Relaxed structures from a DFT study of CH4 adsorbed on GaN(0001), with NH2 on three in four of the top Ga atoms and NH3 on the rest

They can include metastable forms and reference structures, such as a clean host or a free molecule. Learned potentials proposed many of the starting structures, and made any amorphous part.

A slab (CGa48H40N60), relaxed in r2SCAN+rVV10 with the first 57 atoms held:
149
Lattice="11.0056 0 0 -5.5028 9.5311 0 0 0 29" pbc="T T F"
H 1.828 0.011 5
H -0.904 1.588 5
H 1.828 3.165 5
H 7.331 3.188 5
H 4.598 4.766 5
H 7.33 6.342 5
H 1.827 6.365 5
H -0.904 7.942 5
H 1.828 9.52 5
N 7.339 0.003 6.02
N 4.586 1.588 5.954
N 10.085 1.588 6.02
N 1.836 3.18 6.02
N 7.339 3.174 6.02
N -0.917 4.766 5.954
N 4.582 4.766 6.02
N -3.667 6.357 6.02
N 1.836 6.351 6.02
N -0.921 7.942 6.02
N 4.586 7.943 5.954
N -3.667 9.528 6.02
Ga 3.708 0.068 6.603
Ga 0.917 1.588 6.64
Ga 6.341 1.589 6.604
Ga 3.708 3.109 6.603
Ga -1.795 3.245 6.604
Ga 0.839 4.766 6.603
Ga 6.42 4.766 6.64
Ga -1.795 6.286 6.603
Ga 3.708 6.422 6.603
Ga 0.917 7.943 6.64
Ga 6.342 7.943 6.603
Ga 3.708 9.463 6.604
N 3.668 0 8.56
N 9.171 0 8.56
N 0.917 1.589 8.56
N 6.42 1.589 8.56
N -1.834 3.177 8.56
N 3.668 3.177 8.56
N 0.917 4.766 8.56
N 6.42 4.766 8.56
N -1.834 6.354 8.56
N 3.668 6.354 8.56
N -4.586 7.943 8.56
N 0.917 7.943 8.56
Ga 1.834 0 9.198
Ga 7.337 0 9.198
Ga -0.917 1.589 9.198
Ga 4.586 1.589 9.198
Ga 1.834 3.177 9.198
Ga 7.337 3.177 9.198
Ga -0.917 4.766 9.198
Ga 4.586 4.766 9.198
Ga -3.668 6.354 9.198
Ga 1.834 6.354 9.198
Ga -0.917 7.943 9.198
Ga 4.586 7.943 9.198
N 1.836 0.004 11.144
N -0.912 1.586 11.137
N 4.586 1.587 11.146
N 1.83 3.172 11.136
N 7.337 3.183 11.137
N -0.919 4.766 11.146
N 4.592 4.765 11.136
N 1.832 6.361 11.136
N 7.334 6.354 11.144
N -0.915 7.94 11.144
N 4.587 7.944 11.146
N 1.829 9.529 11.138
Ga 9.164 0.005 11.782
Ga 0.917 1.588 11.804
Ga 6.427 1.593 11.782
Ga 3.665 3.182 11.777
Ga 9.171 3.169 11.782
Ga 0.923 4.767 11.776
Ga 6.421 4.766 11.803
Ga 3.666 6.349 11.777
Ga -1.84 6.356 11.791
Ga -4.582 7.947 11.791
Ga 0.916 7.944 11.804
Ga -1.833 9.526 11.791
N 9.156 0.005 13.723
N 0.917 1.587 13.743
N 6.432 1.601 13.724
N 3.662 3.185 13.714
N 9.175 3.162 13.723
N 0.927 4.768 13.714
N 6.422 4.767 13.742
N 3.665 6.345 13.714
N -1.845 6.351 13.745
N 0.915 7.944 13.743
N -4.584 7.955 13.744
N -1.825 9.525 13.745
Ga 4.592 1.603 14.286
Ga -0.908 4.754 14.284
Ga 4.571 7.942 14.285
Ga 1.844 0.015 14.405
Ga 7.323 0.003 14.399
Ga 10.093 1.576 14.399
Ga 1.832 3.18 14.392
Ga 7.347 3.189 14.4
Ga 4.585 4.763 14.393
Ga 1.837 6.356 14.393
Ga 7.319 6.356 14.402
Ga -0.91 7.927 14.405
N 7.179 0.074 16.313
N 1.985 0.165 16.308
N 10.104 1.416 16.313
N 4.643 1.698 16.277
N 1.733 3.197 16.305
N 7.479 3.277 16.315
N -0.852 4.659 16.273
N 4.619 4.668 16.306
N 1.9 6.433 16.305
N 7.116 6.404 16.302
N -0.851 7.73 16.308
N 4.463 7.939 16.276
H 4.689 2.703 16.538
H -0.004 4.117 16.535
H 3.569 7.477 16.537
H 5.483 1.183 16.59
H 3.784 1.285 16.649
H 1.843 2.22 16.587
H -1.717 4.188 16.586
H 5.41 5.253 16.587
H 0.998 6.826 16.586
H 5.249 7.401 16.648
H 4.489 8.924 16.589
H 8.04 0.447 16.705
H -0.068 1.87 16.678
H 9.348 1.973 16.703
H 7.369 2.344 16.705
H 2.554 3.646 16.7
H 6.672 3.777 16.68
H 3.819 5.155 16.7
H 1.878 5.497 16.7
H -0.782 5.606 16.65
H -3.656 7.305 16.702
H -1.747 7.476 16.705
H 1.648 8.656 16.678
H -2.856 9.044 16.71
H 1.116 0.093 16.826
H 7.617 5.694 16.824
H -0.489 8.522 16.827
H -1.518 6.388 18.947
H -2.519 4.915 18.976
H -3.252 6.492 19.339
C -2.352 5.888 19.437
H -2.119 5.752 20.491

A slab (CGa48H40N60), relaxed in r2SCAN+rVV10 with the first 57 atoms held:
149
Lattice="11.0056 0 0 -5.5028 9.5311 0 0 0 29" pbc="T T F"
H 1.828 0.011 5
H -0.904 1.588 5
H 1.828 3.165 5
H 7.331 3.188 5
H 4.598 4.766 5
H 7.33 6.342 5
H 1.827 6.365 5
H -0.904 7.942 5
H 1.828 9.52 5
N 7.339 0.003 6.02
N 4.586 1.588 5.954
N 10.085 1.588 6.02
N 1.836 3.18 6.02
N 7.339 3.174 6.02
N -0.917 4.766 5.954
N 4.582 4.766 6.02
N -3.667 6.357 6.02
N 1.836 6.351 6.02
N -0.921 7.942 6.02
N 4.586 7.943 5.954
N -3.667 9.528 6.02
Ga 3.708 0.068 6.603
Ga 0.917 1.588 6.64
Ga 6.341 1.589 6.604
Ga 3.708 3.109 6.603
Ga -1.795 3.245 6.604
Ga 0.839 4.766 6.603
Ga 6.42 4.766 6.64
Ga -1.795 6.286 6.603
Ga 3.708 6.422 6.603
Ga 0.917 7.943 6.64
Ga 6.342 7.943 6.603
Ga 3.708 9.463 6.604
N 3.668 0 8.56
N 9.171 0 8.56
N 0.917 1.589 8.56
N 6.42 1.589 8.56
N -1.834 3.177 8.56
N 3.668 3.177 8.56
N 0.917 4.766 8.56
N 6.42 4.766 8.56
N -1.834 6.354 8.56
N 3.668 6.354 8.56
N -4.586 7.943 8.56
N 0.917 7.943 8.56
Ga 1.834 0 9.198
Ga 7.337 0 9.198
Ga -0.917 1.589 9.198
Ga 4.586 1.589 9.198
Ga 1.834 3.177 9.198
Ga 7.337 3.177 9.198
Ga -0.917 4.766 9.198
Ga 4.586 4.766 9.198
Ga -3.668 6.354 9.198
Ga 1.834 6.354 9.198
Ga -0.917 7.943 9.198
Ga 4.586 7.943 9.198
N 1.836 0.003 11.144
N -0.912 1.586 11.138
N 4.586 1.587 11.146
N 1.83 3.172 11.136
N 7.337 3.183 11.137
N -0.919 4.766 11.146
N 4.592 4.765 11.136
N 1.832 6.36 11.136
N 7.333 6.354 11.144
N -0.915 7.94 11.144
N 4.587 7.944 11.146
N 1.829 9.528 11.137
Ga 9.164 0.004 11.782
Ga 0.917 1.587 11.804
Ga 6.428 1.593 11.781
Ga 3.664 3.182 11.776
Ga 9.171 3.169 11.782
Ga 0.923 4.767 11.777
Ga 6.421 4.766 11.804
Ga 3.666 6.349 11.777
Ga -1.84 6.356 11.791
Ga -4.582 7.947 11.792
Ga 0.917 7.944 11.803
Ga -1.833 9.526 11.791
N 9.155 0.005 13.724
N 0.917 1.586 13.743
N 6.432 1.6 13.723
N 3.662 3.186 13.713
N 9.175 3.161 13.723
N 0.927 4.768 13.714
N 6.422 4.767 13.743
N -1.846 6.349 13.744
N 3.665 6.345 13.714
N 0.916 7.944 13.742
N -4.584 7.954 13.746
N -1.825 9.524 13.745
Ga 4.592 1.603 14.283
Ga -0.909 4.753 14.285
Ga 4.571 7.941 14.286
Ga 1.845 0.015 14.405
Ga 7.322 0.003 14.4
Ga 10.093 1.575 14.399
Ga 1.832 3.18 14.392
Ga 7.346 3.188 14.399
Ga 4.585 4.763 14.392
Ga 1.837 6.356 14.393
Ga 7.32 6.356 14.405
Ga -0.91 7.926 14.402
N 7.178 0.074 16.315
N 1.986 0.164 16.308
N 10.105 1.415 16.313
N 4.645 1.699 16.272
N 1.734 3.196 16.305
N 7.479 3.277 16.313
N -0.852 4.661 16.276
N 4.619 4.668 16.305
N 1.902 6.433 16.305
N 7.119 6.402 16.308
N -0.852 7.725 16.303
N 4.463 7.939 16.277
H 4.69 2.704 16.534
H -0.005 4.118 16.537
H 3.569 7.476 16.538
H 5.485 1.185 16.585
H 3.789 1.286 16.648
H 1.845 2.218 16.585
H -1.718 4.191 16.59
H 5.411 5.252 16.586
H -0.779 5.611 16.648
H 1 6.826 16.586
H 5.249 7.401 16.649
H 4.489 8.924 16.59
H 8.041 0.444 16.706
H -0.066 1.866 16.678
H 9.35 1.973 16.705
H 7.374 2.344 16.704
H 2.556 3.645 16.7
H 6.67 3.773 16.678
H 3.82 5.156 16.699
H 1.879 5.497 16.7
H -3.654 7.303 16.709
H -1.75 7.475 16.698
H 1.645 8.656 16.68
H -2.849 9.049 16.709
H 1.118 0.085 16.828
H 7.617 5.687 16.826
H -0.492 8.514 16.827
H 5.216 0.155 18.979
H 3.452 0.412 18.98
H -1.383 8.318 19.268
C -1.232 9.384 19.43
H 4.3 0.055 20.498

A slab (CGa48H40N60), relaxed in r2SCAN+rVV10 with the first 57 atoms held:
149
Lattice="11.0056 0 0 -5.5028 9.5311 0 0 0 29" pbc="T T F"
H 1.828 0.011 5
H -0.904 1.588 5
H 1.828 3.165 5
H 7.331 3.188 5
H 4.598 4.766 5
H 7.33 6.342 5
H 1.827 6.365 5
H -0.904 7.942 5
H 1.828 9.52 5
N 7.339 0.003 6.02
N 4.586 1.588 5.954
N 10.085 1.588 6.02
N 1.836 3.18 6.02
N 7.339 3.174 6.02
N -0.917 4.766 5.954
N 4.582 4.766 6.02
N -3.667 6.357 6.02
N 1.836 6.351 6.02
N -0.921 7.942 6.02
N 4.586 7.943 5.954
N -3.667 9.528 6.02
Ga 3.708 0.068 6.603
Ga 0.917 1.588 6.64
Ga 6.341 1.589 6.604
Ga 3.708 3.109 6.603
Ga -1.795 3.245 6.604
Ga 0.839 4.766 6.603
Ga 6.42 4.766 6.64
Ga -1.795 6.286 6.603
Ga 3.708 6.422 6.603
Ga 0.917 7.943 6.64
Ga 6.342 7.943 6.603
Ga 3.708 9.463 6.604
N 3.668 0 8.56
N 9.171 0 8.56
N 0.917 1.589 8.56
N 6.42 1.589 8.56
N -1.834 3.177 8.56
N 3.668 3.177 8.56
N 0.917 4.766 8.56
N 6.42 4.766 8.56
N -1.834 6.354 8.56
N 3.668 6.354 8.56
N -4.586 7.943 8.56
N 0.917 7.943 8.56
Ga 1.834 0 9.198
Ga 7.337 0 9.198
Ga -0.917 1.589 9.198
Ga 4.586 1.589 9.198
Ga 1.834 3.177 9.198
Ga 7.337 3.177 9.198
Ga -0.917 4.766 9.198
Ga 4.586 4.766 9.198
Ga -3.668 6.354 9.198
Ga 1.834 6.354 9.198
Ga -0.917 7.943 9.198
Ga 4.586 7.943 9.198
N 1.836 0.004 11.144
N -0.912 1.586 11.137
N 4.586 1.587 11.146
N 1.83 3.172 11.136
N 7.337 3.183 11.138
N -0.919 4.766 11.146
N 4.592 4.765 11.136
N 1.831 6.36 11.136
N 7.334 6.354 11.144
N -0.915 7.94 11.144
N 4.587 7.944 11.146
N 1.829 9.528 11.137
Ga 9.164 0.005 11.781
Ga 0.916 1.588 11.803
Ga 6.427 1.593 11.782
Ga 3.664 3.182 11.777
Ga 9.171 3.169 11.782
Ga 0.923 4.767 11.777
Ga 6.421 4.766 11.804
Ga 3.666 6.348 11.776
Ga -1.84 6.356 11.792
Ga -4.582 7.947 11.791
Ga 0.916 7.944 11.803
Ga -1.833 9.526 11.791
N 9.155 0.005 13.723
N 0.917 1.587 13.742
N 6.432 1.6 13.723
N 3.662 3.185 13.715
N 9.175 3.162 13.723
N 0.927 4.767 13.714
N 6.422 4.767 13.743
N 3.665 6.345 13.713
N -1.845 6.35 13.746
N 0.915 7.944 13.743
N -4.584 7.954 13.745
N -1.824 9.524 13.744
Ga 4.592 1.603 14.285
Ga -0.908 4.754 14.285
Ga 4.57 7.941 14.283
Ga 1.845 0.015 14.403
Ga 7.323 0.003 14.399
Ga 10.093 1.575 14.399
Ga 1.831 3.18 14.393
Ga 7.346 3.189 14.399
Ga 4.585 4.763 14.392
Ga 1.837 6.355 14.392
Ga 7.319 6.356 14.405
Ga -0.91 7.927 14.405
N 7.179 0.073 16.313
N 1.988 0.168 16.303
N 10.101 1.417 16.314
N 4.644 1.698 16.276
N 1.732 3.198 16.306
N 7.48 3.278 16.313
N -0.853 4.662 16.277
N 4.619 4.669 16.305
N 1.902 6.433 16.305
N 7.118 6.408 16.309
N -0.85 7.73 16.308
N 4.459 7.938 16.272
H 4.69 2.703 16.537
H -0.006 4.12 16.538
H 3.566 7.475 16.534
H 5.483 1.182 16.59
H 3.784 1.286 16.647
H 1.842 2.22 16.587
H -1.719 4.192 16.589
H 5.411 5.254 16.586
H -0.78 5.612 16.649
H 1 6.825 16.586
H 5.245 7.403 16.649
H 4.484 8.922 16.586
H 8.04 0.45 16.704
H -0.068 1.864 16.68
H 9.349 1.982 16.702
H 7.37 2.346 16.705
H 2.553 3.647 16.701
H 6.674 3.778 16.679
H 3.82 5.157 16.7
H 1.88 5.497 16.7
H -3.659 7.312 16.703
H -1.746 7.484 16.708
H 1.653 8.656 16.679
H -2.85 9.05 16.705
H 1.124 0.09 16.827
H 7.622 5.699 16.831
H -0.478 8.519 16.825
H 5.356 9.481 18.92
H 6.207 7.917 18.987
C -4.897 8.898 19.449
H -3.942 9.42 19.407
H 5.807 8.775 20.487

A slab (CGa48H40N60), relaxed in r2SCAN+rVV10 with the first 57 atoms held:
149
Lattice="11.0056 0 0 -5.5028 9.5311 0 0 0 29" pbc="T T F"
H 1.828 0.011 5
H -0.904 1.588 5
H 1.828 3.165 5
H 7.331 3.188 5
H 4.598 4.766 5
H 7.33 6.342 5
H 1.827 6.365 5
H -0.904 7.942 5
H 1.828 9.52 5
N 7.339 0.003 6.02
N 4.586 1.588 5.954
N 10.085 1.588 6.02
N 1.836 3.18 6.02
N 7.339 3.174 6.02
N -0.917 4.766 5.954
N 4.582 4.766 6.02
N -3.667 6.357 6.02
N 1.836 6.351 6.02
N -0.921 7.942 6.02
N 4.586 7.943 5.954
N -3.667 9.528 6.02
Ga 3.708 0.068 6.603
Ga 0.917 1.588 6.64
Ga 6.341 1.589 6.604
Ga 3.708 3.109 6.603
Ga -1.795 3.245 6.604
Ga 0.839 4.766 6.603
Ga 6.42 4.766 6.64
Ga -1.795 6.286 6.603
Ga 3.708 6.422 6.603
Ga 0.917 7.943 6.64
Ga 6.342 7.943 6.603
Ga 3.708 9.463 6.604
N 3.668 0 8.56
N 9.171 0 8.56
N 0.917 1.589 8.56
N 6.42 1.589 8.56
N -1.834 3.177 8.56
N 3.668 3.177 8.56
N 0.917 4.766 8.56
N 6.42 4.766 8.56
N -1.834 6.354 8.56
N 3.668 6.354 8.56
N -4.586 7.943 8.56
N 0.917 7.943 8.56
Ga 1.834 0 9.198
Ga 7.337 0 9.198
Ga -0.917 1.589 9.198
Ga 4.586 1.589 9.198
Ga 1.834 3.177 9.198
Ga 7.337 3.177 9.198
Ga -0.917 4.766 9.198
Ga 4.586 4.766 9.198
Ga -3.668 6.354 9.198
Ga 1.834 6.354 9.198
Ga -0.917 7.943 9.198
Ga 4.586 7.943 9.198
N 1.836 0.003 11.144
N -0.912 1.586 11.137
N 4.586 1.587 11.146
N 1.83 3.172 11.136
N 7.337 3.183 11.137
N -0.919 4.766 11.146
N 4.592 4.765 11.136
N 1.831 6.36 11.136
N 7.334 6.354 11.144
N -0.915 7.94 11.145
N 4.587 7.944 11.146
N 1.829 9.528 11.137
Ga 9.164 0.005 11.781
Ga 0.917 1.588 11.804
Ga 6.427 1.593 11.782
Ga 3.664 3.182 11.776
Ga 9.171 3.169 11.782
Ga 0.923 4.767 11.777
Ga 6.421 4.766 11.803
Ga 3.666 6.348 11.776
Ga -1.84 6.356 11.792
Ga -4.581 7.947 11.791
Ga 0.917 7.944 11.804
Ga -1.833 9.526 11.792
N 9.155 0.006 13.722
N 0.917 1.586 13.743
N 6.432 1.6 13.723
N 3.662 3.184 13.714
N 9.175 3.162 13.723
N 0.927 4.767 13.715
N 6.422 4.767 13.743
N -1.845 6.35 13.746
N 3.665 6.345 13.713
N 0.915 7.944 13.743
N -4.583 7.954 13.745
N -1.825 9.524 13.746
Ga 4.592 1.602 14.286
Ga -0.908 4.753 14.285
Ga 4.571 7.942 14.282
Ga 1.844 0.014 14.405
Ga 7.323 0.003 14.399
Ga 10.093 1.575 14.399
Ga 1.832 3.179 14.393
Ga 7.346 3.188 14.399
Ga 4.584 4.762 14.391
Ga 1.838 6.356 14.393
Ga 7.319 6.356 14.405
Ga -0.91 7.927 14.405
N 7.179 0.071 16.313
N 1.984 0.164 16.308
N 10.104 1.417 16.313
N 4.644 1.697 16.277
N 1.734 3.197 16.305
N 7.479 3.278 16.313
N -0.853 4.661 16.277
N 4.622 4.667 16.303
N 1.901 6.43 16.306
N 7.119 6.4 16.309
N -0.851 7.728 16.308
N 4.462 7.946 16.269
H 4.691 2.701 16.538
H -0.005 4.119 16.538
H 3.57 7.484 16.534
H 5.484 1.181 16.59
H 3.785 1.285 16.65
H 1.843 2.22 16.588
H -1.719 4.19 16.589
H 5.414 5.253 16.579
H -0.781 5.611 16.65
H 0.998 6.822 16.587
H 4.487 8.931 16.582
H 8.038 0.447 16.706
H -0.067 1.868 16.678
H 9.349 1.974 16.704
H 7.374 2.345 16.705
H 2.557 3.645 16.7
H 6.67 3.774 16.678
H 3.825 5.154 16.703
H 1.879 5.492 16.697
H -3.663 7.301 16.711
H 5.244 7.41 16.652
H -1.748 7.479 16.706
H 1.651 8.654 16.678
H -2.854 9.044 16.707
H 1.116 0.088 16.827
H 7.624 5.688 16.827
H -0.482 8.517 16.827
H 5.177 6.197 18.92
H 3.45 6.617 18.89
C 4.387 6.745 19.432
H 4.64 7.803 19.47
H 4.278 6.362 20.444
